Relaxed structures from a DFT study of the etch step (*O)3Si(OH) + HCOOH(g) → (*O)2Si(OCHO)(OH) + *OH (HCOOH breaking the Si-O back bond) on amorphous SiO2 with 4.1 OH per nm²

They can include metastable forms, forms that only their symmetry keeps from distorting, and reference structures, such as a clean host or a free molecule. Many lattices were held, and may come from another functional. Learned potentials proposed many of the starting structures, and made any amorphous part.

A slab (1 C, 14 H, 62 O and 29 Si atoms), relaxed in r2SCAN+rVV10 with the first 34 atoms held:
106
Lattice="12.0481 0 0 -0.1842 12.0409 0 0 0 25" pbc="T T F"
H 6.495 8.504 6
H 1.397 2.37 6.221
H 5.891 4.253 6.189
H 11.44 11.547 6.235
O 0.269 11.591 6.618
O 0.771 2.226 6.933
O 8.161 3.645 7.092
H 10.633 4.226 7.212
Si 6.606 3.958 7.436
Si 6.571 8.685 7.449
Si 0.771 0.764 7.654
O 7.192 10.182 7.744
H 2.94 4.14 7.884
Si 9.444 3.98 8.027
O 5.941 2.668 8.148
O 7.549 7.546 8.092
O 5.076 8.57 8.086
O 2.237 0.405 8.21
O 6.488 5.182 8.481
O 9.145 0.083 8.704
O 11.695 0.874 8.784
O 9.067 5.368 8.81
O 3.884 10.753 8.875
O 9.703 2.679 8.951
Si 7.654 6.183 8.968
Si 7.948 10.878 9.001
Si 3.326 0.06 9.347
Si 10.2 1.178 9.301
Si 4.285 9.267 9.312
O 8.806 9.659 9.647
O 2.968 8.441 9.835
O 6.863 11.426 10.101
O 5.329 9.28 10.562
O 2.308 11.819 10.685
Si 3.001 4.296 9.328
O 3.01 5.892 9.464
O 4.476 1.163 9.665
Si 5.36 2.523 9.668
O 4.368 3.745 9.989
O 1.787 3.592 10.146
O 7.339 6.431 10.539
Si 2.85 7.022 10.577
O 6.524 2.674 10.805
O 10.368 1.096 10.9
Si 9.193 9.49 11.219
O 1.407 6.784 11.28
O 10.685 10.012 11.471
O 11.746 3.256 11.607
O 4.128 7.037 11.59
Si 1.314 3.302 11.673
O 9.013 7.98 11.736
Si 7.115 11.513 11.706
O 9.067 3.201 11.767
O 7.989 0.892 11.937
Si 10.456 2.347 11.93
Si 4.967 8.404 11.916
Si 7.629 2.457 11.973
Si 7.672 7.093 11.972
Si 2.01 0.287 12.135
O 8.178 10.38 12.111
O 1.987 1.918 12.215
O 0.321 11.817 12.321
O 6.414 7.999 12.489
O 1.727 4.562 12.639
Si 1.163 6.097 12.734
Si 11.483 10.556 12.761
O 5.882 11.419 12.762
O 4.005 9.269 12.881
O 7.965 6.059 13.167
O 0.328 9.303 13.242
O 11.682 6.099 13.292
O 2.725 11.599 13.268
O 10.669 1.786 13.429
O 7.171 2.731 13.505
O 1.94 7.122 13.742
O 10.487 11.154 13.906
Si 3.338 10.266 13.971
Si 1.139 8.424 14.343
Si 10.267 0.596 14.449
Si 5.907 11.359 14.414
O 8.652 0.655 14.594
Si 7.495 1.805 14.82
Si 8.148 6.378 14.769
Si 11.322 6.378 14.885
O 2.266 9.453 14.887
O 7.076 10.362 14.942
H 7.963 10.735 14.857
O 4.513 10.771 14.947
O 6.185 0.834 15.014
H 7.308 8.578 14.96
H 4.519 1.697 15.14
O 3.701 2.241 15.067
H 3.17 4.172 15.131
O 9.738 6.46 15.062
C 4.041 3.51 15.219
O 7.36 7.666 15.285
O 0.019 7.776 15.327
O 5.171 3.893 15.433
H 6.591 4.988 15.568
O 7.554 5.138 15.634
H 11.588 4.343 15.797
O -0.068 5.22 15.809
O 10.993 0.821 15.874
H 7.877 3.616 16.045
O 7.971 2.632 16.096
H 10.485 1.278 16.551

A slab (1 C, 14 H, 62 O and 29 Si atoms), relaxed in r2SCAN+rVV10 with the first 34 atoms held:
106
Lattice="12.0481 0 0 -0.1842 12.0409 0 0 0 25" pbc="T T F"
H 6.495 8.504 6
H 1.397 2.37 6.221
H 5.891 4.253 6.189
H 11.44 11.547 6.235
O 0.269 11.591 6.618
O 0.771 2.226 6.933
O 8.161 3.645 7.092
H 10.633 4.226 7.212
Si 6.606 3.958 7.436
Si 6.571 8.685 7.449
Si 0.771 0.764 7.654
O 7.192 10.182 7.744
H 2.94 4.14 7.884
Si 9.444 3.98 8.027
O 5.941 2.668 8.148
O 7.549 7.546 8.092
O 5.076 8.57 8.086
O 2.237 0.405 8.21
O 6.488 5.182 8.481
O 9.145 0.083 8.704
O 11.695 0.874 8.784
O 9.067 5.368 8.81
O 3.884 10.753 8.875
O 9.703 2.679 8.951
Si 7.654 6.183 8.968
Si 7.948 10.878 9.001
Si 3.326 0.06 9.347
Si 10.2 1.178 9.301
Si 4.285 9.267 9.312
O 8.806 9.659 9.647
O 2.968 8.441 9.835
O 6.863 11.426 10.101
O 5.329 9.28 10.562
O 2.308 11.819 10.685
Si 3.023 4.289 9.324
O 2.981 5.885 9.438
O 4.471 1.172 9.67
Si 5.372 2.522 9.68
O 4.403 3.767 9.986
O 1.839 3.543 10.145
O 7.33 6.409 10.545
Si 2.836 7.011 10.558
O 10.33 1.057 10.901
O 6.51 2.634 10.866
Si 9.183 9.482 11.221
O 1.394 6.774 11.263
O 11.747 3.238 11.504
O 4.134 6.996 11.544
O 10.673 9.993 11.5
O 9.071 3.155 11.748
Si 1.313 3.282 11.658
O 8.988 7.97 11.72
Si 7.083 11.482 11.712
Si 10.476 2.334 11.892
Si 4.927 8.387 11.89
Si 7.631 2.446 12.036
Si 7.634 7.106 11.97
Si 2.01 0.255 12.148
O 7.901 0.862 12.114
O 8.165 10.369 12.107
O 1.954 1.89 12.238
O 0.343 11.739 12.376
O 6.375 8.015 12.468
O 1.689 4.55 12.621
Si 1.153 6.095 12.727
O 5.785 11.291 12.661
O 3.876 9.215 12.79
Si 11.435 10.527 12.817
O 7.9 6.14 13.233
O 11.683 6.126 13.307
O 2.767 11.602 13.281
O 10.765 1.796 13.378
O 0.205 9.251 13.362
O 7.286 2.866 13.583
O 1.952 7.128 13.705
Si 3.321 10.205 13.939
O 10.403 11.194 13.902
H 5.158 1.476 14.092
Si 5.776 11.437 14.307
Si 1.138 8.383 14.378
Si 10.424 0.665 14.475
O 5.716 0.956 14.677
Si 8.149 6.701 14.762
O 8.856 0.998 14.879
Si 8.126 2.469 14.934
Si 11.261 6.435 14.881
O 9.736 6.924 14.924
H 7.46 8.926 14.948
O 2.239 9.45 14.881
O 4.559 10.567 14.891
O 7.115 10.863 14.997
H 7.833 11.514 15.076
O 7.305 7.996 15.164
O 9.308 3.529 15.27
O 0.141 7.671 15.434
H 8.852 4.351 15.604
H 10.958 4.382 15.621
O 11.397 0.763 15.756
H 6.837 5.133 15.772
O 11.543 5.137 15.796
O 7.739 5.518 15.804
O 5.548 3.945 16
H 11.419 1.583 16.257
O 7.178 2.421 16.293
C 5.991 2.962 16.543
H 5.461 2.417 17.334

A slab (1 C, 14 H, 62 O and 29 Si atoms), relaxed in r2SCAN+rVV10 with the first 34 atoms held:
106
Lattice="12.0481 0 0 -0.1842 12.0409 0 0 0 25" pbc="T T F"
H 6.495 8.504 6
H 1.397 2.37 6.221
H 5.891 4.253 6.189
H 11.44 11.547 6.235
O 0.269 11.591 6.618
O 0.771 2.226 6.933
O 8.161 3.645 7.092
H 10.633 4.226 7.212
Si 6.606 3.958 7.436
Si 6.571 8.685 7.449
Si 0.771 0.764 7.654
O 7.192 10.182 7.744
H 2.94 4.14 7.884
Si 9.444 3.98 8.027
O 5.941 2.668 8.148
O 7.549 7.546 8.092
O 5.076 8.57 8.086
O 2.237 0.405 8.21
O 6.488 5.182 8.481
O 9.145 0.083 8.704
O 11.695 0.874 8.784
O 9.067 5.368 8.81
O 3.884 10.753 8.875
O 9.703 2.679 8.951
Si 7.654 6.183 8.968
Si 7.948 10.878 9.001
Si 3.326 0.06 9.347
Si 10.2 1.178 9.301
Si 4.285 9.267 9.312
O 8.806 9.659 9.647
O 2.968 8.441 9.835
O 6.863 11.426 10.101
O 5.329 9.28 10.562
O 2.308 11.819 10.685
Si 3.018 4.298 9.329
O 3.013 5.894 9.457
O 4.471 1.165 9.661
Si 5.367 2.515 9.67
O 4.387 3.749 9.991
O 1.81 3.6 10.16
O 7.324 6.418 10.536
Si 2.856 7.02 10.575
O 6.533 2.621 10.807
O 10.357 1.094 10.902
Si 9.203 9.474 11.213
O 1.418 6.777 11.29
O 10.689 10.005 11.49
O 11.734 3.279 11.558
O 4.144 7.025 11.575
Si 1.303 3.313 11.673
O 9.012 7.959 11.708
Si 7.112 11.491 11.705
O 9.047 3.182 11.774
Si 10.455 2.364 11.912
Si 4.97 8.399 11.912
O 7.975 0.861 12.035
Si 7.613 2.434 12.007
Si 7.666 7.082 11.964
Si 2.023 0.282 12.146
O 8.187 10.363 12.106
O 1.958 1.919 12.224
O 0.345 11.791 12.395
O 6.419 8.002 12.486
O 1.697 4.565 12.666
O 5.87 11.329 12.728
Si 1.183 6.121 12.762
Si 11.443 10.564 12.804
O 3.978 9.247 12.858
O 7.949 6.048 13.165
O 0.25 9.304 13.338
O 2.791 11.618 13.252
O 10.727 1.816 13.402
O 11.721 6.146 13.364
O 7.13 2.763 13.515
O 1.979 7.168 13.731
O 10.38 11.203 13.882
Si 3.384 10.277 13.958
Si 1.181 8.456 14.37
Si 5.961 11.284 14.382
Si 10.293 0.671 14.455
H 8.019 10.392 14.47
Si 8.249 6.47 14.725
O 9.703 7.22 14.736
O 8.756 0.958 14.819
Si 7.385 1.867 14.875
Si 11.191 6.621 14.854
O 2.284 9.512 14.881
O 7.143 10.268 14.857
O 4.583 10.68 14.943
O 6.235 0.738 14.953
H 7.029 8.338 15.143
O 1.811 1.408 15.426
H 2.57 3.259 15.353
O 7.102 7.393 15.354
O 0.15 7.782 15.424
H 0.933 0.971 15.595
C 1.657 2.7 15.592
O 8.385 5.119 15.622
O 11.251 0.787 15.777
H 11.797 4.682 15.922
H 9.305 4.982 15.926
O 11.092 5.361 15.863
O 0.623 3.225 15.973
H 7.58 3.725 16.054
H 11.244 1.659 16.203
O 7.317 2.786 16.174

A slab (1 C, 14 H, 62 O and 29 Si atoms), relaxed in r2SCAN+rVV10 with the first 34 atoms held:
106
Lattice="12.0481 0 0 -0.1842 12.0409 0 0 0 25" pbc="T T F"
H 6.495 8.504 6
H 1.397 2.37 6.221
H 5.891 4.253 6.189
H 11.44 11.547 6.236
O 0.269 11.591 6.618
O 0.771 2.226 6.933
O 8.161 3.645 7.092
H 10.633 4.226 7.212
Si 6.606 3.958 7.436
Si 6.571 8.685 7.449
Si 0.771 0.764 7.654
O 7.192 10.182 7.744
H 2.94 4.14 7.884
Si 9.444 3.98 8.027
O 5.941 2.668 8.148
O 7.549 7.546 8.092
O 5.076 8.57 8.086
O 2.237 0.405 8.21
O 6.488 5.182 8.481
O 9.145 0.083 8.704
O 11.695 0.874 8.784
O 9.067 5.368 8.81
O 3.884 10.753 8.875
O 9.703 2.679 8.951
Si 7.654 6.183 8.968
Si 7.948 10.878 9.001
Si 3.326 0.06 9.347
Si 10.2 1.178 9.301
Si 4.285 9.267 9.312
O 8.806 9.659 9.647
O 2.968 8.441 9.835
O 6.863 11.426 10.101
O 5.329 9.28 10.562
O 2.308 11.819 10.685
Si 3.014 4.297 9.331
O 3.005 5.893 9.464
O 4.472 1.165 9.661
Si 5.364 2.517 9.669
O 4.385 3.751 9.989
O 1.808 3.593 10.159
O 7.316 6.418 10.535
Si 2.85 7.022 10.578
O 6.529 2.625 10.81
O 10.352 1.089 10.901
Si 9.202 9.471 11.213
O 1.409 6.79 11.294
O 10.693 9.984 11.488
O 11.733 3.273 11.556
O 4.135 7.031 11.582
Si 1.301 3.31 11.674
O 9.003 7.956 11.709
Si 7.113 11.489 11.705
O 9.05 3.182 11.762
Si 10.456 2.356 11.916
Si 4.962 8.405 11.913
O 7.969 0.862 12.04
Si 7.619 2.437 11.998
Si 7.655 7.084 11.962
Si 2.014 0.282 12.143
O 8.185 10.36 12.103
O 1.956 1.916 12.222
O 0.338 11.782 12.367
O 6.41 8.002 12.49
O 1.696 4.57 12.654
O 5.872 11.332 12.732
Si 1.185 6.12 12.761
Si 11.439 10.563 12.8
O 3.974 9.263 12.855
O 7.937 6.048 13.165
O 0.255 9.306 13.34
O 2.773 11.628 13.269
O 10.714 1.817 13.405
O 11.722 6.134 13.373
O 7.155 2.767 13.518
O 1.976 7.169 13.732
O 10.371 11.201 13.861
Si 3.377 10.285 13.962
Si 1.183 8.46 14.371
Si 5.963 11.284 14.384
Si 10.34 0.667 14.482
H 8.032 10.422 14.525
Si 8.241 6.471 14.719
O 9.698 7.211 14.73
O 8.779 0.941 14.835
Si 7.423 1.843 14.848
Si 11.192 6.63 14.848
O 2.292 9.504 14.888
O 7.141 10.268 14.865
O 4.58 10.692 14.943
O 6.252 0.74 14.958
H 7.026 8.338 15.141
O 7.105 7.397 15.364
O 0.151 7.78 15.427
O 8.363 5.115 15.62
O 11.294 0.742 15.772
H 7.592 3.758 15.944
H 9.283 4.941 15.91
O 11.047 5.386 15.882
O 7.366 2.808 16.144
H 11.706 4.719 16.086
H 11.18 1.527 16.334
O 10.486 2.956 17.208
H 8.167 2.602 17.561
C 9.929 2.76 18.277
O 8.648 2.569 18.445
H 10.472 2.726 19.233

A slab (1 C, 14 H, 62 O and 29 Si atoms), relaxed in r2SCAN+rVV10 with the first 34 atoms held:
106
Lattice="12.0481 0 0 -0.1842 12.0409 0 0 0 25" pbc="T T F"
H 6.495 8.504 6
H 1.397 2.37 6.221
H 5.891 4.253 6.189
H 11.44 11.547 6.235
O 0.269 11.591 6.618
O 0.771 2.226 6.933
O 8.161 3.645 7.092
H 10.633 4.226 7.212
Si 6.606 3.958 7.436
Si 6.571 8.685 7.449
Si 0.771 0.764 7.654
O 7.192 10.182 7.744
H 2.94 4.14 7.884
Si 9.444 3.98 8.027
O 5.941 2.668 8.148
O 7.549 7.546 8.092
O 5.076 8.57 8.086
O 2.237 0.405 8.21
O 6.488 5.182 8.481
O 9.145 0.083 8.704
O 11.695 0.874 8.784
O 9.067 5.368 8.81
O 3.884 10.753 8.875
O 9.703 2.679 8.951
Si 7.654 6.183 8.968
Si 7.948 10.878 9.001
Si 3.326 0.06 9.347
Si 10.2 1.178 9.301
Si 4.285 9.267 9.312
O 8.806 9.659 9.647
O 2.968 8.441 9.835
O 6.863 11.426 10.101
O 5.329 9.28 10.562
O 2.308 11.819 10.685
Si 3.022 4.285 9.33
O 2.987 5.88 9.47
O 4.465 1.169 9.664
Si 5.372 2.515 9.672
O 4.398 3.756 9.989
O 1.832 3.539 10.153
O 7.317 6.415 10.536
Si 2.846 7.021 10.575
O 6.529 2.614 10.817
O 10.354 1.09 10.9
Si 9.194 9.468 11.216
O 1.4 6.792 11.281
O 11.734 3.27 11.531
O 10.682 9.987 11.507
O 4.131 7.027 11.576
Si 1.296 3.305 11.662
O 9.002 7.952 11.707
Si 7.11 11.488 11.707
O 9.042 3.185 11.754
Si 10.447 2.364 11.904
Si 4.962 8.4 11.911
O 7.976 0.857 12.038
Si 7.616 2.43 12.014
Si 7.656 7.077 11.967
Si 2.003 0.258 12.144
O 8.174 10.352 12.103
O 1.954 1.913 12.281
O 0.325 11.778 12.369
O 6.406 7.992 12.489
O 1.708 4.568 12.628
Si 1.178 6.12 12.745
O 5.863 11.328 12.725
O 3.964 9.26 12.843
Si 11.418 10.565 12.824
O 7.946 6.045 13.168
O 2.76 11.624 13.28
O 10.72 1.838 13.391
O 11.719 6.121 13.35
O 0.236 9.313 13.369
O 7.156 2.76 13.528
O 1.971 7.163 13.719
O 10.358 11.22 13.883
Si 3.376 10.269 13.964
H 2.578 2.369 14.081
Si 1.173 8.444 14.377
Si 5.965 11.282 14.38
Si 10.337 0.703 14.479
H 8.042 10.451 14.573
Si 8.249 6.46 14.729
O 9.714 7.187 14.748
O 8.783 0.955 14.838
Si 11.198 6.58 14.849
O 6.254 0.731 14.949
Si 7.412 1.858 14.888
O 3.016 2.726 14.885
O 2.29 9.488 14.887
O 7.139 10.258 14.856
O 4.58 10.683 14.936
H 7.05 8.344 15.136
O 7.114 7.4 15.355
O 0.157 7.738 15.426
O 0.925 3.312 15.455
O 8.368 5.11 15.629
O 11.331 0.845 15.74
C 2.128 3.297 15.661
H 11.782 1.694 15.827
H 11.803 4.598 15.794
O 11.117 5.294 15.834
H 9.285 4.944 15.921
H 7.562 3.712 16.074
O 7.311 2.772 16.189
H 2.604 3.767 16.531

A slab (1 C, 14 H, 62 O and 29 Si atoms), relaxed in r2SCAN+rVV10 with the first 34 atoms held:
106
Lattice="12.0481 0 0 -0.1842 12.0409 0 0 0 25" pbc="T T F"
H 6.495 8.504 6
H 1.397 2.37 6.221
H 5.891 4.253 6.189
H 11.44 11.547 6.235
O 0.269 11.591 6.618
O 0.771 2.226 6.933
O 8.161 3.645 7.092
H 10.633 4.226 7.212
Si 6.606 3.958 7.436
Si 6.571 8.685 7.449
Si 0.771 0.764 7.654
O 7.192 10.182 7.744
H 2.94 4.14 7.884
Si 9.444 3.98 8.027
O 5.941 2.668 8.148
O 7.549 7.546 8.092
O 5.076 8.57 8.086
O 2.237 0.405 8.21
O 6.488 5.182 8.481
O 9.145 0.083 8.704
O 11.695 0.874 8.784
O 9.067 5.368 8.81
O 3.884 10.753 8.875
O 9.703 2.679 8.951
Si 7.654 6.183 8.968
Si 7.948 10.878 9.001
Si 3.326 0.06 9.347
Si 10.2 1.178 9.301
Si 4.285 9.267 9.312
O 8.806 9.659 9.647
O 2.968 8.441 9.835
O 6.863 11.426 10.101
O 5.329 9.28 10.562
O 2.308 11.819 10.685
Si 3.002 4.297 9.328
O 3.009 5.893 9.464
O 4.476 1.164 9.665
Si 5.36 2.523 9.667
O 4.369 3.746 9.989
O 1.789 3.591 10.147
O 7.34 6.429 10.539
Si 2.849 7.022 10.577
O 6.524 2.673 10.804
O 10.367 1.095 10.9
Si 9.193 9.49 11.219
O 1.406 6.785 11.28
O 10.683 10.013 11.472
O 11.747 3.256 11.603
O 4.128 7.038 11.59
Si 1.315 3.302 11.673
O 9.014 7.98 11.736
Si 7.113 11.513 11.706
O 9.068 3.201 11.763
O 7.988 0.892 11.94
Si 10.457 2.348 11.928
Si 4.967 8.404 11.917
Si 7.63 2.457 11.971
Si 7.673 7.092 11.973
Si 2.01 0.287 12.134
O 8.175 10.379 12.111
O 1.987 1.918 12.216
O 0.321 11.817 12.322
O 6.414 7.998 12.488
O 1.726 4.563 12.64
Si 1.162 6.097 12.735
Si 11.479 10.559 12.763
O 5.879 11.42 12.761
O 4.007 9.269 12.883
O 7.968 6.06 13.169
O 0.321 9.304 13.248
O 11.681 6.099 13.294
O 2.725 11.598 13.268
O 10.67 1.79 13.427
O 7.172 2.735 13.504
O 1.938 7.124 13.742
O 10.482 11.159 13.905
Si 3.338 10.266 13.971
Si 1.136 8.424 14.345
Si 10.268 0.601 14.449
Si 5.903 11.363 14.413
O 8.653 0.661 14.598
Si 7.494 1.809 14.819
Si 8.149 6.381 14.771
Si 11.322 6.375 14.888
O 2.264 9.454 14.887
O 7.075 10.368 14.94
H 7.961 10.744 14.857
O 4.511 10.774 14.948
O 6.183 0.839 15.011
H 7.313 8.584 14.955
O 3.693 2.241 15.122
O 9.739 6.455 15.07
H 4.518 1.706 15.174
H 3.138 4.165 15.192
C 4.021 3.515 15.257
O 7.366 7.673 15.283
O 0.02 7.773 15.331
O 5.152 3.914 15.431
H 6.583 5 15.571
O 7.547 5.145 15.637
H 11.584 4.34 15.801
O -0.066 5.214 15.808
O 11 0.83 15.871
H 7.869 3.622 16.044
O 7.964 2.638 16.096
H 10.488 1.264 16.559

A slab (1 C, 14 H, 62 O and 29 Si atoms), relaxed in r2SCAN+rVV10 with the first 34 atoms held:
106
Lattice="12.0481 0 0 -0.1842 12.0409 0 0 0 25" pbc="T T F"
H 6.495 8.504 6
H 1.397 2.37 6.221
H 5.891 4.253 6.189
H 11.44 11.547 6.235
O 0.269 11.591 6.618
O 0.771 2.226 6.933
O 8.161 3.645 7.092
H 10.633 4.226 7.212
Si 6.606 3.958 7.436
Si 6.571 8.685 7.449
Si 0.771 0.764 7.654
O 7.192 10.182 7.744
H 2.94 4.14 7.884
Si 9.444 3.98 8.027
O 5.941 2.668 8.148
O 7.549 7.546 8.092
O 5.076 8.57 8.086
O 2.237 0.405 8.21
O 6.488 5.182 8.481
O 9.145 0.083 8.704
O 11.695 0.874 8.784
O 9.067 5.368 8.81
O 3.884 10.753 8.875
O 9.703 2.679 8.951
Si 7.654 6.183 8.968
Si 7.948 10.878 9.001
Si 3.326 0.06 9.347
Si 10.2 1.178 9.301
Si 4.285 9.267 9.312
O 8.806 9.659 9.647
O 2.968 8.441 9.835
O 6.863 11.426 10.101
O 5.329 9.28 10.562
O 2.308 11.819 10.685
Si 2.951 4.271 9.352
O 2.971 5.868 9.496
Si 5.343 2.517 9.64
O 4.483 1.15 9.66
O 4.325 3.708 10.004
O 1.725 3.571 10.185
O 6.609 2.66 10.644
O 7.371 6.418 10.554
Si 2.856 7.023 10.595
O 10.269 1.024 10.902
Si 9.256 9.513 11.204
O 1.441 6.788 11.347
O 10.8 9.895 11.414
O 4.159 7.039 11.575
Si 1.294 3.247 11.729
O 9.011 8.021 11.746
Si 7.136 11.526 11.711
O 11.731 3.049 11.794
Si 7.553 2.524 11.94
O 9.066 3.139 11.882
Si 4.974 8.417 11.917
Si 10.392 2.176 12.035
Si 7.68 7.126 11.973
O 8.331 10.513 12.073
Si 2.05 0.268 12.153
O 7.806 0.953 12.162
O 2.045 1.896 12.253
O 0.356 11.778 12.295
O 6.429 8.035 12.473
O 1.684 4.527 12.666
Si 11.649 10.407 12.685
O 5.895 11.265 12.719
Si 1.209 6.084 12.798
O 4.009 9.253 12.893
O 0.616 9.219 13.082
O 6.804 3.147 13.23
O 7.965 6.155 13.237
O 2.786 11.603 13.279
O 11.733 6.155 13.365
O 10.397 1.479 13.49
O 2.054 7.05 13.814
O 10.694 10.866 13.918
Si 3.436 10.292 13.994
Si 1.309 8.42 14.329
H 9.082 3.9 14.388
Si 5.968 11.505 14.353
Si 10.805 0.315 14.559
O 6.091 1.041 14.705
Si 6.551 2.571 14.719
Si 8.184 6.691 14.771
Si 11.342 6.55 14.927
O 2.384 9.469 14.925
O 4.64 10.801 14.935
O 9.77 6.861 14.999
H 7.527 8.935 15.011
O 7.268 10.785 14.977
O 0.195 0.657 15.218
O 7.378 7.996 15.215
C 9.114 3.271 15.288
O 0.134 7.904 15.317
H 8.056 11.308 15.254
O 8.028 2.553 15.521
O 5.487 3.447 15.534
H 0.349 1.54 15.563
H 5.728 4.38 15.61
O 9.604 0.171 15.66
O 7.581 5.473 15.7
O 11.779 5.383 15.943
O 10.083 3.184 16.014
H 11.234 4.576 15.99
H 9.413 0.945 16.205
H 7.57 5.672 16.643

A slab (1 C, 14 H, 62 O and 29 Si atoms), relaxed in r2SCAN+rVV10 with the first 34 atoms held:
106
Lattice="12.0481 0 0 -0.1842 12.0409 0 0 0 25" pbc="T T F"
H 6.495 8.504 6
H 1.397 2.37 6.221
H 5.891 4.253 6.189
H 11.44 11.547 6.235
O 0.269 11.591 6.618
O 0.771 2.226 6.933
O 8.161 3.645 7.092
H 10.633 4.226 7.212
Si 6.606 3.958 7.436
Si 6.571 8.685 7.449
Si 0.771 0.764 7.654
O 7.192 10.182 7.744
H 2.94 4.14 7.884
Si 9.444 3.98 8.027
O 5.941 2.668 8.148
O 7.549 7.546 8.092
O 5.076 8.57 8.086
O 2.237 0.405 8.21
O 6.488 5.182 8.481
O 9.145 0.083 8.704
O 11.695 0.874 8.784
O 9.067 5.368 8.81
O 3.884 10.753 8.875
O 9.703 2.679 8.951
Si 7.654 6.183 8.968
Si 7.948 10.878 9.001
Si 3.326 0.06 9.347
Si 10.2 1.178 9.301
Si 4.285 9.267 9.312
O 8.806 9.659 9.647
O 2.968 8.441 9.835
O 6.863 11.426 10.101
O 5.329 9.28 10.562
O 2.308 11.819 10.685
Si 2.947 4.271 9.352
O 2.973 5.868 9.493
Si 5.341 2.518 9.64
O 4.483 1.149 9.66
O 4.319 3.705 10.006
O 1.719 3.573 10.188
O 7.373 6.423 10.552
Si 2.86 7.022 10.592
O 6.601 2.666 10.652
O 10.268 1.024 10.902
Si 9.259 9.513 11.204
O 1.445 6.78 11.343
O 10.8 9.906 11.416
O 4.164 7.035 11.572
Si 1.294 3.243 11.733
O 9.02 8.021 11.742
Si 7.134 11.52 11.711
O 11.733 3.038 11.81
Si 7.549 2.521 11.944
O 9.061 3.136 11.888
Si 4.982 8.412 11.916
Si 10.386 2.17 12.041
Si 7.691 7.122 11.976
O 8.334 10.514 12.074
Si 2.054 0.267 12.153
O 7.796 0.949 12.162
O 2.057 1.897 12.256
O 0.358 11.784 12.303
O 6.438 8.036 12.469
O 1.694 4.521 12.672
Si 11.653 10.408 12.688
O 5.894 11.252 12.719
Si 1.21 6.08 12.794
O 4.013 9.246 12.892
O 0.619 9.216 13.076
O 6.798 3.132 13.245
O 7.975 6.141 13.224
O 2.789 11.601 13.279
O 11.735 6.149 13.355
O 10.374 1.464 13.491
O 2.057 7.044 13.81
O 10.71 10.865 13.93
Si 3.434 10.283 13.991
Si 1.306 8.412 14.325
H 9.111 3.855 14.417
Si 5.97 11.481 14.353
Si 10.785 0.311 14.571
O 6.097 1.022 14.702
Si 6.58 2.547 14.734
Si 8.185 6.629 14.79
Si 11.334 6.54 14.918
O 2.382 9.461 14.921
O 4.632 10.798 14.936
O 9.768 6.861 14.98
H 7.457 8.838 14.999
O 7.256 10.748 14.979
O 7.313 7.902 15.21
O 0.153 0.702 15.255
C 9.127 3.246 15.328
O 0.132 7.893 15.309
H 8.051 11.258 15.26
H 4.647 3.467 15.426
O 8.018 2.548 15.565
O 5.593 3.496 15.591
O 9.573 0.145 15.656
H 0.214 1.566 15.674
O 7.762 5.397 15.76
H 6.828 5.227 15.929
O 11.782 5.364 15.92
H 11.214 4.578 16.016
O 10.089 3.134 16.055
H 9.39 0.895 16.236

A slab (1 C, 14 H, 62 O and 29 Si atoms), relaxed in r2SCAN+rVV10 with the first 34 atoms held:
106
Lattice="12.0481 0 0 -0.1842 12.0409 0 0 0 25" pbc="T T F"
H 6.495 8.504 6
H 1.397 2.37 6.221
H 5.891 4.253 6.189
H 11.44 11.547 6.235
O 0.269 11.591 6.618
O 0.771 2.226 6.933
O 8.161 3.645 7.092
H 10.633 4.226 7.212
Si 6.606 3.958 7.436
Si 6.571 8.685 7.449
Si 0.771 0.764 7.654
O 7.192 10.182 7.744
H 2.94 4.14 7.884
Si 9.444 3.98 8.027
O 5.941 2.668 8.148
O 7.549 7.546 8.092
O 5.076 8.57 8.086
O 2.237 0.405 8.21
O 6.488 5.182 8.481
O 9.145 0.083 8.704
O 11.695 0.874 8.784
O 9.067 5.368 8.81
O 3.884 10.753 8.875
O 9.703 2.679 8.951
Si 7.654 6.183 8.968
Si 7.948 10.878 9.001
Si 3.326 0.06 9.347
Si 10.2 1.178 9.301
Si 4.285 9.267 9.312
O 8.806 9.659 9.647
O 2.968 8.441 9.835
O 6.863 11.426 10.101
O 5.329 9.28 10.562
O 2.308 11.819 10.685
Si 2.957 4.271 9.353
O 2.974 5.868 9.493
Si 5.35 2.515 9.645
O 4.485 1.15 9.66
O 4.331 3.708 10.006
O 1.73 3.578 10.188
O 7.311 6.484 10.513
Si 2.862 7.021 10.592
O 6.614 2.656 10.66
O 10.246 1.023 10.904
Si 9.237 9.519 11.21
O 1.449 6.79 11.35
O 10.777 9.91 11.41
O 4.169 7.031 11.568
Si 1.292 3.247 11.729
O 8.998 8.022 11.747
Si 7.106 11.517 11.72
O 11.728 3.043 11.772
Si 7.669 7.127 11.941
Si 4.981 8.409 11.922
Si 10.406 2.154 12.05
Si 7.538 2.513 11.975
O 9.065 3.121 11.955
Si 2.039 0.275 12.146
O 8.299 10.502 12.082
O 7.773 0.941 12.198
O 2.052 1.901 12.246
O 0.336 11.802 12.264
O 6.421 7.995 12.53
O 1.667 4.529 12.671
Si 11.636 10.431 12.67
O 5.844 11.254 12.697
Si 1.197 6.085 12.795
O 3.987 9.224 12.89
O 7.995 5.968 13.001
O 0.623 9.244 13.035
O 6.806 3.174 13.257
O 11.712 6.163 13.345
O 2.754 11.585 13.273
O 10.438 1.481 13.506
O 2.016 7.056 13.829
H 9.194 3.833 13.854
O 10.703 10.877 13.919
Si 3.411 10.276 13.979
Si 1.272 8.442 14.298
Si 5.831 11.638 14.313
O 5.587 1.165 14.453
Si 8.544 5.831 14.508
Si 10.841 0.328 14.585
Si 6.28 2.589 14.675
O 9.216 4.36 14.666
O 9.679 6.938 14.845
Si 11.275 6.623 14.875
O 2.347 9.474 14.922
O 4.607 10.776 14.925
O 0.247 0.804 15.139
O 7.156 11.197 15.065
O 0.057 7.975 15.266
H 7.99 11.673 15.268
O 5.33 3.644 15.42
H 5.639 4.56 15.436
O 7.61 2.218 15.609
O 7.314 5.925 15.581
O 9.718 0.208 15.742
H 0.604 0.367 15.916
H 11.19 4.664 15.914
H 7.107 6.795 15.937
O 11.664 5.502 15.97
H 9.576 0.996 16.323
C 8.157 2.83 16.651
H 7.63 3.726 17.003
O 9.157 2.401 17.177
